Relaxed structures: amorphous Hf52Lu43Zr5 oxide

A learned potential made each cell by melting and quenching, and DFT then relaxed it at 0 K.

A cell of the glass, with its volume free (Hf19Lu16O66Zr2), relaxed in r2SCAN+rVV10:
103
Lattice="11.1153 0 0 0 11.1153 0 0 0 11.1153" pbc="T T T"
O 3.895 8.007 0.193
O 8.172 5.336 0.273
Lu 11.083 9.574 0.3
Hf 5.868 1.383 0.372
O 5.721 10.178 0.663
O 10.723 2.801 0.762
Lu 2.282 6.732 0.853
O 5.299 5.545 1.047
O 9.838 7.738 0.98
O 1.624 0.034 1.053
O 7.032 7.972 1.169
Hf 7.739 9.963 1.206
Hf 3.97 3.786 1.306
Lu 8.748 2.09 1.469
O 0.35 5.582 1.452
O 2.11 2.767 1.612
O 9.762 10.98 1.602
O 7.18 0.684 1.796
O 4.551 1.816 1.881
O 6.721 3.144 1.877
Lu 4.946 8.325 1.982
Lu 7.196 5.283 2.212
O 0.538 8.801 2.477
Hf 10.513 6.999 2.744
Lu 2.703 0.964 2.774
O 2.986 7.467 2.781
O 9.378 3.557 2.911
Lu 0.42 3.771 2.963
O 8.154 9.649 3.145
O 4.367 4.286 3.226
O 8.653 6.531 3.203
O 3.82 10.013 3.225
Hf 10.195 10.32 3.441
O 6.028 6.965 3.61
Hf 5.784 2.595 3.679
Hf 2.13 8.933 3.84
O 0.495 5.72 3.941
O 1.131 10.872 3.932
O 6.978 4.344 4.216
O 1.869 2.43 4.319
Hf 7.695 8.011 4.311
O 9.885 8.464 4.266
O 4.272 1.322 4.427
O 9.825 0.804 4.583
O 7.154 1.604 4.752
Hf 5.271 5.446 4.816
Lu 8.726 3.122 4.925
O 6.304 9.534 5.03
Hf 4.63 10.566 5.144
O 10.858 3.256 5.277
O 1.13 8.128 5.43
Hf 0.513 1.254 5.533
O 5.019 3.527 5.501
O 3.631 6.326 5.604
Lu 1.507 6.026 5.738
O 3.225 9.345 5.72
Hf 3.249 2.786 5.875
O 8.29 7.218 6.025
Lu 7.366 0.028 6.26
Lu 10.155 8.249 6.35
O 2.535 0.994 6.546
O 0.36 10.47 6.461
O 5.971 6.052 6.629
O 8.838 9.809 6.832
O 5.205 0.285 6.924
O 2.015 4.152 6.923
O 8.693 3.944 6.995
O 10.876 6.18 7.039
Hf 1.859 9.396 7.232
O 11.002 1.702 7.388
Lu 10.872 3.849 7.445
Hf 4.354 6.924 7.485
Lu 7.876 5.883 7.649
O 2.279 7.358 7.776
O 8.225 1.064 7.873
O 4.006 2.881 7.853
O 4.967 8.598 8.134
Lu 10.097 11.01 8.174
Hf 3.778 0.955 8.3
O 0.066 8.843 8.286
Hf 8.111 2.757 8.827
O 6.839 4.255 8.838
O 2.788 10.305 8.771
Zr 0.507 6.949 8.908
O 4.251 5.573 8.979
Zr 2.808 4.042 9.13
O 0.911 4.912 9.3
O 9.865 3.365 9.359
O 9.641 6.5 9.422
O 6.818 6.848 9.46
O 2.331 2.116 9.676
O 4.986 0.572 9.829
Lu 4.535 9.492 9.972
O 11.003 0.232 10.117
Hf 5.832 5.234 10.235
O 7.653 1.989 10.644
O 1.072 7.819 10.636
O 8.689 9.45 10.558
O 5 3.272 10.724
Hf 8.316 7.425 10.752
Lu 10.275 4.765 10.922
Hf 1.007 1.559 11.096
O 2.828 4.835 11.112

A cell of the glass, with its volume free (Hf19Lu16O66Zr2), relaxed in r2SCAN+rVV10:
103
Lattice="11.061 0 0 0 11.061 0 0 0 11.061" pbc="T T T"
Lu 9.513 0.268 0.115
O 0.987 4.338 0.592
Lu 7.704 5.45 0.605
O 7.589 10.339 0.672
O 5.433 0.743 0.844
Hf 3.53 0.936 0.801
O 1.164 1.385 0.771
O 3.501 2.999 0.823
O 9.733 8.981 0.765
O 9.592 4.673 0.876
O 2.82 10.092 0.944
O 1.28 6.897 1.268
O 4.544 6.146 1.597
O 7.716 7.519 1.568
Hf 4.999 4.129 1.738
Lu 3.008 8.117 1.867
Hf 1.803 3.168 2.058
Lu 10.887 5.708 2.216
O 10.045 11.054 2.35
O 6.832 5.004 2.508
Hf 1.029 0.141 2.572
Lu 6.86 0.695 2.554
O 2.779 1.269 2.743
Zr 9.045 8.842 2.744
O 1.251 9.205 2.795
O 5.824 2.68 2.857
Lu 6.07 6.985 3.135
O 3.48 3.882 3.21
O 4.662 8.608 3.21
O 0.37 2.198 3.273
O 1.189 4.681 3.423
O 7.686 10.011 3.622
O 10.382 7.206 3.679
O 5.251 0.267 3.782
O 9.474 4.492 4.078
O 7.937 1.757 4.231
Lu 7.2 3.767 4.333
Lu 4.222 2.061 4.359
O 7.866 7.429 4.361
Lu 9.681 0.575 4.536
Hf 0.711 8.623 4.613
O 9.881 9.402 4.647
Hf 2.944 5.214 4.716
O 5.052 5.646 4.653
O 0.856 11.019 4.652
Hf 0.089 3.529 4.908
O 1.918 6.924 4.86
Hf 4.596 9.788 4.859
O 2.679 9.319 5.163
Hf 9.337 6.149 5.308
O 5.718 2.892 5.668
O 2.073 3.59 5.662
O 3.669 0.571 5.81
Lu 8.02 9.039 5.862
O 10.417 2.057 6
O 4.774 8.03 5.997
O 10.938 5.105 6.247
O 7.657 5.379 6.166
O 6.1 10.173 6.324
Hf 1.964 10.864 6.402
Lu 6.733 1.237 6.52
O 8.723 11.05 6.473
Hf 5.496 6.154 6.647
O 3.404 5.623 6.701
O 0.775 9.051 6.67
O 9.401 7.469 6.892
Lu 2.714 7.788 6.911
O 6.871 7.646 7.347
O 8.199 2.418 7.653
Lu 1.65 4.611 7.706
O 0.753 0.681 7.764
Hf 9.715 1.17 7.802
O 3.232 9.758 7.819
Zr 5.447 9.094 8.042
O 6.142 5.146 8.319
Hf 8.122 6.333 8.341
O 4.498 7.332 8.338
O 5.959 1.286 8.581
Lu 10.73 8.89 8.554
O 1.13 3.111 9.008
O 1.585 7.852 8.985
O 9.501 10.621 9.094
Lu 6.927 3.181 9.23
O 0.221 5.541 9.228
O 7.127 9.569 9.192
O 8.632 4.639 9.49
O 2.978 5.214 9.516
O 9.295 7.564 9.494
Hf 1.228 1.239 9.698
O 3.123 0.742 9.901
O 10.235 1.947 9.881
Hf 2.791 9.484 9.905
O 4.814 9.818 9.906
O 0.884 10.25 9.974
Lu 4.843 6.109 10.088
O 6.96 6.875 10.13
Hf 6.384 0.171 10.209
Hf 10.512 3.984 10.223
Hf 1.671 6.347 10.426
O 7.741 1.657 10.686
O 3.313 7.68 10.824
Hf 8.049 8.53 10.773
O 5.964 4.281 10.991

A cell of the glass, with its volume free (Hf19Lu16O66Zr2), relaxed in r2SCAN+rVV10:
103
Lattice="11.1383 0 0 0 11.1383 0 0 0 11.1383" pbc="T T T"
O 8.638 1.696 0.034
O 8.109 8.286 0.492
O 10.723 8.093 0.566
O 0.056 2.593 0.743
Hf 1.275 4.296 0.671
Hf 9.318 6.586 0.677
Hf 2.794 10.369 0.783
Hf 6.006 4.902 1.035
O 6.105 1.404 1.096
O 2.851 3.068 1.125
Hf 6.044 8.659 1.074
O 1.932 8.636 1.264
O 5.572 6.802 1.365
O 8.018 5.27 1.495
O 10.76 5.322 1.484
O 4.632 10.005 1.457
O 10.26 0.076 1.568
O 2.376 5.519 1.962
Lu 9.416 9.334 2.062
Lu 8.185 1.045 2.161
O 7.301 9.941 2.23
O 2.521 0.451 2.306
Lu 0.951 7.064 2.319
Lu 0.691 1.589 2.617
Lu 4.716 0.749 2.712
O 5.347 4.031 2.685
O 9.856 7.436 2.851
Lu 9.288 4.304 2.988
Hf 3.306 4.117 3.151
O 9.626 2.22 3.326
O 1.346 3.454 3.442
O 6.652 1.19 3.676
O 8.976 10.817 3.934
O 5.154 10.243 4.132
O 4.102 2.486 4.312
O 7.608 4.211 4.307
O 0.43 0.431 4.39
O 1.005 6.971 4.416
Hf 7.162 10.085 4.403
Hf 6.167 2.904 4.698
O 10.012 5.183 4.715
O 7.846 8.238 4.73
O 3.093 5.275 4.79
Lu 9.988 7.344 4.978
Lu 0.893 4.703 5.162
Hf 9.796 1.06 5.286
O 2.786 9.222 5.254
O 7.94 2.047 5.719
Hf 1.35 10.478 5.78
Lu 2.701 7.196 5.873
O 10.805 9.183 5.936
O 10.531 2.889 5.956
Hf 4.516 10.245 6.057
Lu 8.71 4.065 6.239
O 5.442 1.127 6.307
O 2.945 0.445 6.388
O 6.63 10.033 6.402
O 5.768 3.79 6.487
O 4.796 8.132 6.531
O 8.644 6.223 6.725
Lu 7.014 7.745 6.677
Lu 3.785 2.593 6.772
O 1.805 3.709 6.812
O 8.886 0.008 6.891
O 0.069 0.645 6.923
O 0.564 6.294 6.917
Hf 7.166 1.004 7.339
Hf 0.455 2.495 7.714
Hf 10.346 9.886 7.812
O 1.322 9.922 7.878
O 8.656 8.484 7.97
O 2.892 7.106 8.135
O 4.396 10.116 8.141
O 10.412 4.382 8.159
Hf 10.043 6.468 8.151
O 7.818 2.859 8.29
O 3.744 4.163 8.406
O 6.001 6.669 8.426
O 2.348 1.761 8.485
Lu 1.923 5.254 8.489
Lu 5.833 4.446 8.649
Zr 4.519 8.112 8.697
O 10.958 8.104 8.89
Hf 2.726 10.954 8.888
O 5.212 2.245 9.095
O 7.079 0.193 9.236
O 10.496 1.987 9.262
Lu 7.861 9.394 9.695
O 9.713 10.45 9.716
Lu 9.171 3.587 9.856
O 1.6 3.676 9.929
O 9.248 5.874 9.97
O 3.045 9.076 10.058
Hf 3.458 2.79 10.18
O 5.845 8.794 10.263
Hf 6.683 1.798 10.427
Zr 1.195 8.151 10.383
O 1.327 6.177 10.512
O 1.167 10.786 10.549
O 3.534 0.729 10.611
O 7.077 3.86 10.583
Hf 10.596 0.766 10.826
O 4.645 4.393 10.799

A cell of the glass, with its volume free (Hf20Lu16O66Zr), relaxed in r2SCAN+rVV10:
103
Lattice="11.0868 0 0 0 11.0868 0 0 0 11.0868" pbc="T T T"
O 4.969 1.576 0.341
O 0.761 6.77 0.339
O 7.753 1.6 0.401
O 3.759 5.218 0.644
Hf 3.399 3.136 0.651
O 10.368 1.136 0.766
O 9.33 4.102 1.038
O 4.375 10.349 1.123
O 2.043 1.671 1.372
Lu 0.324 4.929 1.353
O 8.128 6.929 1.396
O 7.144 9.318 1.382
Lu 6.286 0.178 1.483
O 0.671 9.233 1.775
Lu 7.367 4.869 1.903
Lu 2.368 10.593 1.903
Hf 9.168 2.14 2.077
O 2.244 4.18 2.31
O 5.724 6.3 2.343
O 4.897 3.499 2.357
Hf 3.938 5.402 2.665
Hf 6.968 7.853 2.756
O 10.707 3.055 3.03
O 2.785 7.04 2.963
O 9.027 0.383 3.084
O 7.59 3.03 3.061
Hf 0.884 7.769 3.064
O 11.045 6.007 3.161
O 5.891 0.712 3.466
Lu 1.701 2.565 3.586
O 2.439 0.585 3.725
O 5.416 8.846 3.693
O 8.129 6.154 3.844
Hf 5.538 2.653 4.184
O 7.872 8.982 4.345
O 10.488 8.501 4.399
Lu 10.086 4.518 4.517
O 1.919 8.954 4.479
O 3.58 3.078 4.637
Hf 9.61 10.416 4.598
O 4.419 5.551 4.708
Lu 3.834 7.807 4.847
Hf 6.214 10.336 4.85
Hf 8.852 7.323 5.249
O 1.023 3.906 5.326
O 0.132 0.245 5.38
Hf 2.231 10.721 5.421
O 6.623 3.712 5.527
O 4.163 10.076 5.57
O 8.113 0.022 5.765
O 5.819 1.202 5.908
Hf 2.836 4.724 5.873
O 2.266 6.657 5.955
O 9.52 3.182 6.109
O 10.37 6.228 6.065
Hf 5.941 5.412 6.549
O 5.127 7.257 6.463
Lu 0.706 7.97 6.501
O 7.798 6.375 6.64
Lu 7.804 2.172 6.685
O 9.465 8.848 6.807
O 2.964 1.091 6.875
O 6.226 9.797 6.904
O 4.348 4.023 7.065
O 1.541 9.811 7.127
Hf 4.719 0.14 7.269
Lu 0.008 3.727 7.442
Lu 0.285 0.338 7.661
Hf 8.023 10.044 7.749
O 2.033 4.499 7.826
O 9.262 0.564 8.003
Lu 9.36 6.918 8.216
O 1.131 2.156 8.332
Hf 3.194 2.782 8.31
Lu 5.324 8.006 8.432
O 6.018 5.697 8.486
O 7.525 3.039 8.621
O 4.933 1.527 8.679
O 0.377 7.683 8.693
O 7.548 8.369 8.735
O 10.471 5.118 8.835
O 4.333 9.92 8.81
O 3.593 6.687 9.286
O 7.194 0.142 9.381
Lu 1.559 5.972 9.533
O 10.037 2.474 9.71
O 0.09 11.079 9.722
O 4.364 3.653 9.859
Hf 6.235 2.433 10.032
Lu 8.815 4.268 10.01
O 2.798 1.664 10.067
O 8.634 6.416 10.09
Hf 9.129 0.571 10.159
Hf 5.061 5.688 10.258
Hf 3.865 11.034 10.387
O 9.28 9.548 10.472
Zr 0.75 1.844 10.567
O 5.872 7.51 10.59
Lu 0.363 8.962 10.645
O 1.479 3.851 10.793
Hf 7.796 8.081 10.842
O 2.178 10.172 10.833
O 6.668 4.268 10.973

A cell of the glass, with its volume free (Hf19Lu16O66Zr2), relaxed in r2SCAN+rVV10:
103
Lattice="11.037 0 0 0 11.037 0 0 0 11.037" pbc="T T T"
O 10.926 7.477 0.101
O 2.538 1.661 0.197
Hf 6.157 10.84 0.321
Lu 0.498 0.35 0.433
O 8.212 6.85 0.639
O 8.308 4.075 0.675
O 1.995 9.876 0.695
O 7.115 1.486 0.907
O 2.604 7.209 0.868
Lu 9.986 5.59 1.088
O 10.251 9.822 1.19
Hf 3.728 9.128 1.397
O 2.33 4.218 1.47
O 7.475 9.437 1.507
Hf 6.535 3.315 1.632
O 6.128 5.302 1.556
O 9.56 1.309 1.677
Lu 4.016 5.743 1.738
Lu 0.776 8.517 1.912
O 4.929 10.716 1.945
O 4.7 2.706 1.996
Hf 2.653 2.288 2.179
O 10.746 3.989 2.217
O 4.92 7.678 2.221
O 0.969 1.128 2.314
Lu 7.009 7.332 2.428
O 0.102 6.616 2.671
Lu 8.951 10.407 2.771
Hf 10.537 2.246 3.18
O 2.586 8.89 3.154
Hf 1.244 5.002 3.304
O 8.622 5.776 3.305
O 7.127 3.019 3.458
Lu 5.31 1.177 3.657
O 3.185 1.265 3.707
O 3.243 5.439 3.726
O 10.487 9.001 3.667
O 1.3 3.1 3.942
O 9.793 0.632 4.314
O 7.998 8.066 4.327
Hf 9.913 7.105 4.401
Hf 7.814 4.489 4.649
O 9.552 3.29 4.81
O 0.221 5.559 4.942
O 6.12 5.734 4.936
Hf 3.497 8.926 4.901
O 6.911 0.395 4.971
O 4.79 2.921 4.971
O 5.488 8.708 5.231
O 4.273 10.853 5.172
Lu 0.046 10.251 5.421
Hf 4.21 4.663 5.484
Lu 2.994 1.667 5.82
Lu 8.576 1.513 5.922
Hf 6.781 7.426 5.959
O 2.029 9.785 6.022
Lu 0.432 3.679 6.124
O 10.452 8.133 6.123
O 0.882 1.346 6.163
O 2.536 3.878 6.158
O 8.603 6.081 6.168
O 3.118 7.479 6.226
O 7.454 3.47 6.467
Hf 5.743 10.687 6.497
O 9.753 10.882 6.973
O 6.967 9.137 7.338
O 4.521 1.204 7.384
O 4.869 4.366 7.422
O 9.896 2.593 7.487
O 7.207 0.794 7.626
O 10.688 5.08 7.634
O 5.689 6.93 7.636
Hf 10.112 7.033 7.732
Hf 2.416 8.68 7.749
Hf 8.818 4.265 7.751
O 4.312 9.688 7.887
Lu 0.258 1.057 8.241
Lu 5.947 2.597 8.342
Hf 8.424 10.312 8.347
O 0.913 7.465 8.475
O 2.13 2.244 8.66
O 1.641 10.408 8.742
O 9.351 8.559 8.782
Hf 4.538 5.643 8.894
O 8.532 5.965 8.948
Hf 5.545 8.507 9.029
O 3.446 7.497 9.132
Lu 3.466 0.517 9.284
O 7.868 3.383 9.27
O 2.808 5.029 9.735
O 9.459 0.177 9.821
O 7.107 9.622 9.91
O 5.438 1.101 9.954
O 5.566 4.247 10.001
Hf 1.56 6.651 10.239
O 5.776 6.821 10.193
O 0.001 2.207 10.277
Zr 1.702 3.357 10.309
Zr 7.263 5.385 10.437
O 0.406 4.998 10.583
O 4.61 9.581 10.612
Lu 8.931 2.136 10.788
Lu 9.024 8.687 10.92

A cell of the glass, with its volume free (Hf19Lu16O66Zr2), relaxed in r2SCAN+rVV10:
103
Lattice="10.968 0 0 0 10.968 0 0 0 10.968" pbc="T T T"
O 0.332 5.711 0.126
Lu 4.697 4.142 0.209
O 6.554 8.505 0.163
O 9.164 9.325 0.263
O 6.436 0.655 0.436
O 8.847 6.526 0.501
O 0.878 8.308 0.483
Hf 2.31 6.507 0.671
O 9.399 3.596 0.841
Hf 2.759 0.745 0.88
Hf 6.943 6.637 1.102
Lu 4.634 8.999 1.07
O 8.921 1.017 1.197
O 6.605 2.989 1.486
O 2.945 4.761 1.481
O 1.194 1.837 1.568
O 5.533 5.34 2.02
O 3.534 7.437 2.044
Lu 10.025 5.381 2.13
O 2.589 10.134 2.088
O 3.996 1.794 2.213
Hf 8.759 10.047 2.196
O 10.613 10.699 2.338
Hf 5.938 1.107 2.363
Lu 10.229 2.066 2.626
O 0.888 6.631 2.579
Lu 2.401 3.255 2.701
O 6.584 7.865 2.743
Lu 0.852 8.838 2.653
O 5.184 10.301 2.678
O 7.914 5.668 2.76
O 0.379 3.942 3.134
O 9.548 8.491 3.128
Hf 6.663 4.078 3.241
O 7.66 0.267 3.503
Lu 4.846 6.856 3.649
O 8.511 3.302 3.719
O 6.005 2.251 4.11
Lu 3.536 10.309 4.054
Lu 8.301 7.28 4.306
Lu 1.09 5.72 4.507
O 9.798 5.69 4.468
O 1.985 8.91 4.48
O 2.59 3.909 4.746
O 5.518 4.95 4.731
O 10.539 2.062 4.843
O 3.196 6.308 4.946
O 2.69 1.118 5.066
O 4.542 8.588 5.139
Hf 7.115 0.965 5.414
Hf 9.438 3.901 5.388
O 5.238 10.946 5.632
Hf 1.277 2.505 5.728
O 6.866 7.449 5.935
Hf 4.01 4.788 6.111
O 0.921 7.096 6.24
Hf 2.796 8.004 6.159
O 0.329 4.298 6.257
O 9.375 7.822 6.303
O 7.653 10.291 6.34
O 8.314 2.327 6.489
Hf 4.042 1.327 6.575
O 8.166 4.904 6.735
Hf 5.934 9.101 6.712
O 5.855 2.095 7.031
O 3.139 3.096 7.066
O 1.754 9.498 7.133
O 0.711 1.605 7.346
O 3.172 6.133 7.445
Zr 10.839 8.798 7.4
Hf 8.195 6.83 7.53
O 5.493 4.993 7.681
O 4.16 8.448 7.755
Hf 6.944 3.573 7.861
Lu 1.043 5.749 7.944
Lu 9.629 1.339 8.03
O 3.465 0.532 8.225
O 6.604 7.772 8.425
O 6.096 10.279 8.522
O 10.426 10.389 8.549
O 9.855 5.816 8.806
O 0.806 7.751 8.897
O 9.063 8.225 8.865
Hf 4.629 6.65 8.998
Lu 1.879 2.089 9.079
O 8.596 3.302 9.101
O 1.078 4.03 9.118
Lu 2.652 9.522 9.182
O 8.292 0.579 9.616
Lu 5.207 0.959 9.604
O 6.2 2.929 9.713
Zr 7.545 9.452 9.657
O 10.646 2.051 9.866
Hf 10.291 4.145 10.018
O 3.356 5.449 10.051
O 1.583 0.174 10.256
O 5.967 5.858 10.407
Hf 10.294 7.49 10.429
O 3.543 7.87 10.35
O 3.568 2.256 10.52
O 4.03 10.506 10.702
Lu 10.49 0.097 10.775
Hf 7.885 2.23 10.906
